Relaxed structures from a DFT study of Nb on Mo's site at the 1/2⟨111⟩ 71° mixed dislocation in Mo (Im-3m)

They can include metastable forms and reference structures, such as a clean host or a free molecule. Learned potentials proposed many of the starting structures, and made any amorphous part.

The defect in the dipole's cell (Mo608Nb), relaxed in PBEsol with the first 420 atoms held:
609
Lattice="37.2058 0 -0.4518 1.2365 31.0146 0.4354 0 0 8.1315" pbc="T T T"
Mo 36.503 13.11 -0.17
Mo 28.993 4.07 -0.117
Mo 36.82 4.25 -0.085
Mo 21.181 4.267 -0.144
Mo 25.13 6.333 -0.12
Mo 32.86 6.316 -0.112
Mo 17.371 6.608 -0.111
Mo 28.992 8.49 -0.117
Mo 36.648 8.634 -0.127
Mo 21.357 8.67 -0.1
Mo 32.789 10.741 -0.128
Mo 25.204 10.775 -0.101
Mo 28.992 12.929 -0.115
Mo 21.506 13.174 -0.055
Mo 13.905 9.036 0.001
Mo 17.725 11.089 -0.047
Mo 14.124 13.567 0.037
Mo 17.855 15.637 0.018
Mo 10.41 11.468 0.111
Mo 10.399 15.875 0.106
Mo 6.924 9.01 0.228
Mo 6.688 13.537 0.182
Mo 2.95 15.581 0.2
Mo 3.434 6.584 0.337
Mo 3.089 11.046 0.273
Mo 3.693 2.279 0.429
Mo 7.634 4.643 0.438
Mo 38.205 30.953 0.424
Mo 7.77 0.3 0.521
Mo 15.705 0.194 0.643
Mo 11.747 2.535 0.604
Mo 19.779 2.158 0.719
Mo 15.888 4.507 0.737
Mo 11.963 6.821 0.708
Mo 35.222 15.301 0.719
Mo 35.569 2.031 0.842
Mo 31.592 4.093 0.797
Mo 23.794 4.17 0.767
Mo 27.705 6.286 0.785
Mo 35.445 6.386 0.794
Mo 19.969 6.503 0.786
Mo 31.546 8.502 0.784
Mo 23.896 8.584 0.795
Mo 16.336 8.886 0.841
Mo 27.727 10.72 0.792
Mo 35.31 10.815 0.764
Mo 20.198 10.967 0.831
Mo 31.505 12.939 0.774
Mo 23.987 13.062 0.827
Mo 16.582 13.432 0.902
Mo 20.321 15.509 0.894
Mo 5.072 28.987 0.946
Mo 9.275 9.206 1.041
Mo 12.848 11.391 0.952
Mo 9.16 13.642 1.036
Mo 12.898 15.846 0.98
Mo 16.654 17.957 0.961
Mo 9.136 18.08 1.014
Mo 5.331 20.204 1.024
Mo 12.914 20.298 0.997
Mo 16.745 22.435 0.993
Mo 9.094 22.517 1.004
Mo 5.196 24.632 0.994
Mo 12.935 24.733 1.003
Mo 16.847 26.849 1.021
Mo 9.049 26.926 0.991
Mo 12.955 29.146 1.013
Mo 5.542 11.198 1.137
Mo 5.418 15.718 1.07
Mo 1.664 17.777 1.082
Mo 6.079 6.699 1.244
Mo 1.978 8.735 1.219
Mo 1.771 13.242 1.159
Mo 2.253 4.361 1.279
Mo 2.436 0.066 1.365
Mo 6.379 2.417 1.367
Mo 10.411 0.344 1.469
Mo 10.405 4.759 1.465
Mo 18.37 0.067 1.57
Mo 14.434 2.425 1.569
Mo 37.691 15.438 1.589
Mo 26.396 4.1 1.68
Mo 34.199 4.157 1.712
Mo 18.549 4.379 1.656
Mo 30.28 6.28 1.691
Mo 22.553 6.41 1.687
Mo 14.726 6.717 1.691
Mo 26.442 8.519 1.693
Mo 34.1 8.553 1.686
Mo 18.83 8.77 1.719
Mo 30.258 10.707 1.687
Mo 22.694 10.862 1.719
Mo 26.483 12.975 1.71
Mo 34.012 13.005 1.66
Mo 15.277 11.234 1.798
Mo 19.039 13.299 1.776
Mo 19.135 17.845 1.843
Mo 11.562 9.219 1.891
Mo 11.65 13.653 1.893
Mo 7.902 15.827 1.942
Mo 15.384 15.757 1.855
Mo 11.649 18.09 1.903
Mo 15.437 20.244 1.889
Mo 7.852 20.278 1.916
Mo 3.993 22.384 1.915
Mo 11.648 22.529 1.905
Mo 7.78 24.703 1.9
Mo 15.511 24.686 1.909
Mo 3.821 26.769 1.873
Mo 11.648 26.949 1.905
Mo 7.714 29.086 1.871
Mo 15.577 29.082 1.937
Mo 7.973 11.368 1.982
Mo 4.231 13.387 2.03
Mo 4.138 17.908 1.959
Mo 0.83 6.478 2.149
Mo 4.482 8.855 2.097
Mo 0.609 10.919 2.105
Mo 1.02 2.149 2.216
Mo 4.919 4.491 2.198
Mo 8.834 6.815 2.218
Mo 5.109 0.192 2.293
Mo 9.07 2.532 2.331
Mo 13.05 0.301 2.416
Mo 17.114 2.289 2.507
Mo 13.177 4.653 2.495
Mo 36.503 13.11 2.54
Mo 28.993 4.07 2.593
Mo 36.82 4.25 2.625
Mo 21.181 4.267 2.567
Mo 25.13 6.333 2.59
Mo 32.86 6.316 2.599
Mo 17.371 6.608 2.6
Mo 28.992 8.49 2.594
Mo 36.648 8.634 2.584
Mo 21.357 8.67 2.61
Mo 32.789 10.741 2.583
Mo 25.204 10.775 2.61
Mo 28.992 12.929 2.596
Mo 13.905 9.036 2.712
Mo 17.725 11.089 2.663
Mo 21.506 13.174 2.656
Mo 14.124 13.567 2.748
Mo 17.855 15.637 2.729
Mo 2.414 28.87 2.735
Mo 10.41 11.467 2.822
Mo 10.399 15.875 2.816
Mo 6.629 18.014 2.839
Mo 14.158 18.044 2.789
Mo 2.826 20.1 2.846
Mo 17.947 20.157 2.78
Mo 10.383 20.311 2.812
Mo 6.541 22.465 2.813
Mo 14.199 22.5 2.805
Mo 2.604 24.541 2.802
Mo 10.36 24.739 2.807
Mo 6.441 26.862 2.786
Mo 14.244 26.919 2.819
Mo 10.339 29.147 2.796
Mo 6.924 9.01 2.939
Mo 6.688 13.537 2.893
Mo 2.95 15.581 2.911
Mo 18.212 28.98 2.86
Mo 3.434 6.584 3.047
Mo 3.089 11.046 2.983
Mo 3.693 2.279 3.139
Mo 7.634 4.643 3.148
Mo 38.205 30.953 3.135
Mo 7.77 0.3 3.232
Mo 11.747 2.535 3.315
Mo 15.705 0.194 3.353
Mo 19.779 2.158 3.43
Mo 15.888 4.507 3.448
Mo 11.963 6.821 3.419
Mo 35.222 15.301 3.429
Mo 31.592 4.093 3.508
Mo 23.794 4.17 3.477
Mo 27.705 6.286 3.495
Mo 35.445 6.386 3.505
Mo 19.969 6.503 3.497
Mo 31.546 8.502 3.495
Mo 23.896 8.584 3.505
Mo 27.727 10.72 3.502
Mo 35.31 10.815 3.475
Mo 20.198 10.967 3.542
Mo 31.505 12.939 3.485
Mo 23.987 13.062 3.537
Mo 35.569 2.031 3.553
Mo 16.336 8.886 3.552
Mo 16.582 13.432 3.612
Mo 20.321 15.509 3.605
Mo 12.848 11.391 3.662
Mo 9.16 13.642 3.746
Mo 12.898 15.846 3.691
Mo 16.654 17.957 3.672
Mo 9.136 18.08 3.725
Mo 5.331 20.204 3.735
Mo 12.914 20.298 3.707
Mo 16.745 22.435 3.704
Mo 9.094 22.517 3.714
Mo 5.196 24.632 3.704
Mo 12.935 24.733 3.714
Mo 16.847 26.849 3.732
Mo 9.049 26.926 3.701
Mo 5.072 28.987 3.657
Mo 12.955 29.146 3.724
Mo 9.274 9.205 3.752
Mo 5.542 11.198 3.848
Mo 5.418 15.718 3.78
Mo 1.664 17.777 3.792
Mo 1.978 8.735 3.929
Mo 1.771 13.242 3.869
Mo 2.253 4.361 3.99
Mo 6.079 6.699 3.954
Mo 2.436 0.066 4.075
Mo 6.379 2.417 4.078
Mo 10.411 0.344 4.179
Mo 10.405 4.759 4.176
Mo 18.37 0.067 4.28
Mo 14.434 2.425 4.279
Mo 37.691 15.438 4.299
Mo 26.396 4.1 4.39
Mo 34.199 4.157 4.423
Mo 18.549 4.379 4.367
Mo 30.28 6.28 4.402
Mo 22.553 6.41 4.398
Mo 14.726 6.717 4.402
Mo 26.442 8.519 4.404
Mo 34.1 8.553 4.396
Mo 18.83 8.77 4.429
Mo 30.258 10.707 4.397
Mo 22.694 10.862 4.429
Mo 26.483 12.975 4.42
Mo 34.012 13.005 4.37
Mo 15.277 11.234 4.509
Mo 19.039 13.299 4.487
Mo 11.562 9.219 4.602
Mo 11.65 13.653 4.603
Mo 15.384 15.757 4.565
Mo 19.135 17.845 4.553
Mo 11.649 18.09 4.613
Mo 15.437 20.244 4.6
Mo 7.852 20.278 4.627
Mo 3.993 22.384 4.626
Mo 11.648 22.529 4.616
Mo 7.78 24.703 4.61
Mo 15.511 24.686 4.619
Mo 3.821 26.769 4.584
Mo 11.648 26.949 4.616
Mo 7.714 29.086 4.581
Mo 15.577 29.082 4.647
Mo 7.973 11.368 4.693
Mo 4.231 13.387 4.741
Mo 7.902 15.827 4.653
Mo 4.138 17.908 4.669
Mo 4.482 8.855 4.808
Mo 0.609 10.919 4.816
Mo 1.02 2.149 4.926
Mo 4.919 4.491 4.909
Mo 0.83 6.478 4.86
Mo 8.834 6.815 4.928
Mo 5.109 0.192 5.004
Mo 9.07 2.532 5.041
Mo 13.05 0.301 5.126
Mo 17.114 2.289 5.218
Mo 13.177 4.653 5.205
Mo 28.993 4.07 5.304
Mo 36.82 4.25 5.336
Mo 21.181 4.267 5.277
Mo 25.13 6.333 5.301
Mo 32.86 6.316 5.309
Mo 17.371 6.608 5.31
Mo 28.992 8.49 5.304
Mo 36.648 8.634 5.294
Mo 21.357 8.67 5.321
Mo 32.788 10.741 5.293
Mo 25.204 10.775 5.32
Mo 28.992 12.929 5.307
Mo 36.503 13.11 5.251
Mo 13.905 9.036 5.422
Mo 17.725 11.089 5.374
Mo 21.506 13.174 5.366
Mo 17.855 15.637 5.439
Mo 2.414 28.87 5.445
Mo 10.41 11.467 5.532
Mo 14.124 13.567 5.459
Mo 10.399 15.875 5.527
Mo 14.158 18.044 5.5
Mo 17.947 20.157 5.49
Mo 10.383 20.311 5.522
Mo 6.541 22.465 5.524
Mo 14.199 22.5 5.516
Mo 2.604 24.541 5.512
Mo 10.36 24.739 5.518
Mo 6.441 26.862 5.497
Mo 14.244 26.919 5.529
Mo 10.339 29.147 5.507
Mo 6.924 9.01 5.649
Mo 6.688 13.537 5.603
Mo 2.95 15.581 5.621
Mo 6.629 18.014 5.55
Mo 2.826 20.1 5.556
Mo 18.212 28.98 5.57
Mo 3.089 11.046 5.694
Mo 3.693 2.279 5.85
Mo 3.434 6.584 5.758
Mo 38.205 30.953 5.845
Mo 7.77 0.3 5.942
Mo 7.634 4.642 5.859
Mo 11.747 2.535 6.025
Mo 15.705 0.194 6.064
Mo 19.779 2.158 6.14
Mo 11.963 6.821 6.129
Mo 35.222 15.301 6.14
Mo 31.592 4.093 6.218
Mo 23.794 4.17 6.188
Mo 15.888 4.507 6.158
Mo 27.705 6.286 6.206
Mo 35.445 6.386 6.215
Mo 19.969 6.503 6.207
Mo 31.546 8.502 6.205
Mo 23.896 8.584 6.216
Mo 27.727 10.72 6.213
Mo 35.31 10.815 6.185
Mo 31.505 12.939 6.195
Mo 23.987 13.062 6.248
Mo 35.569 2.031 6.263
Mo 16.336 8.886 6.262
Mo 20.198 10.967 6.252
Mo 16.582 13.432 6.323
Mo 20.321 15.509 6.315
Mo 12.848 11.39 6.373
Mo 12.898 15.846 6.401
Mo 16.654 17.957 6.382
Mo 9.136 18.08 6.435
Mo 5.331 20.204 6.445
Mo 12.914 20.298 6.418
Mo 16.745 22.435 6.415
Mo 9.094 22.517 6.425
Mo 5.196 24.632 6.415
Mo 12.935 24.733 6.424
Mo 16.847 26.849 6.442
Mo 9.049 26.926 6.412
Mo 5.072 28.987 6.367
Mo 12.955 29.146 6.434
Mo 9.274 9.206 6.463
Mo 9.16 13.642 6.457
Mo 5.418 15.718 6.491
Mo 1.664 17.777 6.503
Mo 1.978 8.735 6.64
Mo 5.542 11.198 6.558
Mo 1.771 13.242 6.58
Mo 2.253 4.361 6.7
Mo 6.079 6.699 6.665
Mo 2.436 0.066 6.786
Mo 6.379 2.417 6.789
Mo 10.411 0.344 6.89
Mo 10.405 4.758 6.887
Mo 18.37 0.067 6.991
Mo 14.434 2.425 6.99
Mo 37.691 15.438 7.009
Mo 26.396 4.1 7.101
Mo 34.199 4.157 7.134
Mo 18.549 4.379 7.078
Mo 30.28 6.28 7.113
Mo 22.553 6.41 7.109
Mo 14.726 6.717 7.113
Mo 26.442 8.519 7.115
Mo 34.1 8.553 7.107
Mo 18.83 8.77 7.14
Mo 30.258 10.707 7.108
Mo 22.694 10.862 7.14
Mo 26.483 12.975 7.131
Mo 34.012 13.005 7.081
Mo 15.277 11.234 7.22
Mo 19.039 13.299 7.198
Mo 11.562 9.219 7.313
Mo 11.65 13.653 7.314
Mo 15.384 15.757 7.276
Mo 19.135 17.845 7.264
Mo 11.649 18.09 7.324
Mo 15.437 20.244 7.311
Mo 7.852 20.278 7.338
Mo 3.993 22.384 7.337
Mo 11.648 22.529 7.327
Mo 7.78 24.703 7.321
Mo 15.511 24.686 7.33
Mo 3.821 26.769 7.295
Mo 11.648 26.949 7.327
Mo 7.714 29.086 7.292
Mo 7.973 11.368 7.404
Mo 7.902 15.827 7.364
Mo 4.138 17.908 7.38
Mo 15.577 29.082 7.358
Mo 4.482 8.855 7.519
Mo 0.609 10.919 7.527
Mo 4.231 13.387 7.452
Mo 1.02 2.149 7.637
Mo 4.919 4.491 7.62
Mo 0.83 6.478 7.571
Mo 8.834 6.815 7.639
Mo 5.109 0.192 7.715
Mo 13.05 0.301 7.837
Mo 9.07 2.532 7.752
Mo 17.114 2.289 7.929
Mo 13.177 4.653 7.916
Mo 14.158 18.044 8.211
Mo 17.947 20.157 8.201
Mo 10.383 20.311 8.233
Mo 6.541 22.465 8.235
Mo 14.199 22.5 8.227
Mo 2.604 24.541 8.223
Mo 10.36 24.739 8.229
Mo 6.441 26.862 8.208
Mo 14.244 26.919 8.24
Mo 2.414 28.87 8.156
Mo 10.339 29.147 8.218
Mo 6.629 18.014 8.261
Mo 2.826 20.1 8.267
Mo 18.212 28.98 8.281
Mo 32.74 15.192 -0.153
Mo 25.063 1.938 -0.149
Mo 32.928 1.935 -0.082
Mo 25.255 15.259 -0.067
Mo 21.601 17.719 0.012
Mo 25.361 19.781 -0.011
Mo 21.81 22.249 0.07
Mo 25.901 24.301 0.094
Mo 22.092 26.64 0.132
Mo 26.207 28.594 0.218
Mo 22.271 30.952 0.218
Mo 30.26 26.295 0.313
Mo 30.232 30.677 0.321
Mo 34.266 28.606 0.423
Mo 34.571 24.321 0.545
Mo 35.097 19.822 0.651
Mo 27.685 1.875 0.775
Mo 27.742 15.169 0.808
Mo 31.481 17.375 0.752
Mo 27.785 19.61 0.835
Mo 31.354 21.83 0.75
Mo 24.057 17.584 0.886
Mo 24.302 22.13 0.948
Mo 20.442 20.052 0.958
Mo 1.457 22.283 1.022
Mo 20.672 24.515 1.002
Mo 1.184 26.658 0.961
Nb 28.733 24.166 1.08
Mo 24.752 26.512 1.05
Mo 20.862 28.861 1.069
Mo 24.936 30.825 1.146
Mo 28.895 28.49 1.186
Mo 32.873 30.722 1.268
Mo 33.018 26.382 1.355
Mo 36.951 28.741 1.361
Mo 37.55 19.974 1.515
Mo 37.209 24.435 1.452
Mo 22.427 2.04 1.639
Mo 33.953 17.484 1.606
Mo 33.712 22.012 1.557
Mo 30.302 1.873 1.703
Mo 30.242 15.142 1.682
Mo 30.233 19.541 1.678
Mo 22.785 15.381 1.77
Mo 26.515 17.446 1.75
Mo 22.914 19.928 1.835
Mo 26.73 21.974 1.79
Mo 19.283 22.349 1.889
Mo 23.266 24.411 1.902
Mo 19.46 26.752 1.932
Mo 27.463 26.376 2.012
Mo 23.528 28.73 1.991
Mo 27.591 30.718 2.083
Mo 31.58 28.496 2.174
Mo 35.534 30.828 2.207
Mo 31.822 24.215 2.287
Mo 35.727 26.53 2.302
Mo 36.157 22.164 2.402
Mo 36.41 17.632 2.469
Mo 32.665 19.656 2.515
Mo 25.064 1.938 2.561
Mo 32.927 1.934 2.629
Mo 32.739 15.192 2.557
Mo 25.255 15.259 2.643
Mo 28.992 17.358 2.606
Mo 29.061 21.759 2.619
Mo 21.601 17.719 2.722
Mo 25.361 19.782 2.701
Mo 21.809 22.249 2.781
Mo 25.915 24.302 2.807
Mo 18.089 24.609 2.812
Mo 22.092 26.64 2.843
Mo 26.209 28.591 2.928
Mo 22.271 30.953 2.929
Mo 30.249 26.271 3.04
Mo 30.231 30.678 3.032
Mo 34.266 28.606 3.134
Mo 34.566 24.321 3.256
Mo 35.097 19.823 3.361
Mo 27.685 1.874 3.486
Mo 27.742 15.169 3.519
Mo 31.483 17.374 3.463
Mo 27.79 19.613 3.548
Mo 31.359 21.822 3.456
Mo 24.057 17.584 3.597
Mo 20.442 20.052 3.668
Mo 24.301 22.132 3.66
Mo 1.456 22.284 3.732
Mo 20.671 24.515 3.713
Mo 1.184 26.657 3.672
Mo 28.687 24.2 3.821
Mo 24.751 26.512 3.761
Mo 20.862 28.861 3.78
Mo 28.898 28.488 3.897
Mo 24.935 30.827 3.856
Mo 32.874 30.723 3.98
Mo 33.019 26.385 4.067
Mo 36.95 28.741 4.071
Mo 37.551 19.973 4.226
Mo 37.208 24.435 4.162
Mo 22.428 2.039 4.349
Mo 33.953 17.484 4.316
Mo 33.712 22.011 4.268
Mo 30.302 1.875 4.413
Mo 30.242 15.142 4.393
Mo 30.233 19.543 4.389
Mo 22.785 15.38 4.48
Mo 26.514 17.445 4.46
Mo 22.913 19.928 4.545
Mo 26.729 21.978 4.502
Mo 19.283 22.348 4.599
Mo 23.269 24.411 4.612
Mo 19.46 26.752 4.642
Mo 27.462 26.372 4.718
Mo 23.526 28.732 4.7
Mo 27.591 30.718 4.793
Mo 31.576 28.493 4.883
Mo 35.535 30.829 4.917
Mo 31.818 24.21 4.995
Mo 35.726 26.53 5.012
Mo 36.157 22.164 5.112
Mo 36.41 17.633 5.18
Mo 32.666 19.654 5.226
Mo 25.064 1.938 5.272
Mo 32.927 1.934 5.34
Mo 32.739 15.193 5.268
Mo 28.992 17.359 5.317
Mo 29.074 21.78 5.317
Mo 25.255 15.259 5.354
Mo 21.601 17.719 5.433
Mo 25.361 19.782 5.411
Mo 21.809 22.249 5.492
Mo 25.911 24.302 5.516
Mo 18.088 24.609 5.522
Mo 22.092 26.639 5.554
Mo 26.207 28.595 5.639
Mo 22.27 30.953 5.64
Mo 30.244 26.267 5.744
Mo 30.232 30.677 5.743
Mo 34.266 28.607 5.845
Mo 34.568 24.321 5.965
Mo 35.098 19.822 6.072
Mo 27.685 1.874 6.196
Mo 27.742 15.169 6.229
Mo 31.483 17.372 6.173
Mo 31.363 21.821 6.168
Mo 24.057 17.584 6.307
Mo 27.785 19.613 6.252
Mo 20.442 20.052 6.379
Mo 24.304 22.13 6.369
Mo 1.457 22.283 6.443
Mo 20.671 24.516 6.423
Mo 1.184 26.657 6.382
Mo 28.684 24.187 6.474
Mo 24.751 26.517 6.469
Mo 20.862 28.861 6.49
Mo 28.893 28.487 6.604
Mo 24.936 30.825 6.566
Mo 32.875 30.724 6.689
Mo 33.02 26.382 6.772
Mo 36.95 28.741 6.781
Mo 37.551 19.973 6.936
Mo 37.21 24.435 6.873
Mo 33.953 17.484 7.027
Mo 33.713 22.012 6.982
Mo 30.302 1.874 7.124
Mo 22.428 2.039 7.06
Mo 30.242 15.142 7.103
Mo 30.231 19.544 7.097
Mo 22.785 15.381 7.191
Mo 26.514 17.445 7.171
Mo 26.735 21.985 7.213
Mo 22.914 19.928 7.256
Mo 19.283 22.349 7.31
Mo 23.273 24.411 7.322
Mo 27.465 26.362 7.425
Mo 19.46 26.752 7.353
Mo 23.527 28.731 7.412
Mo 27.591 30.719 7.504
Mo 31.575 28.49 7.594
Mo 35.534 30.829 7.628
Mo 31.82 24.214 7.703
Mo 35.726 26.53 7.723
Mo 36.158 22.164 7.822
Mo 36.41 17.632 7.89
Mo 32.665 19.654 7.937
Mo 28.991 17.359 8.027
Mo 29.076 21.744 8.013
Mo 18.088 24.609 8.233
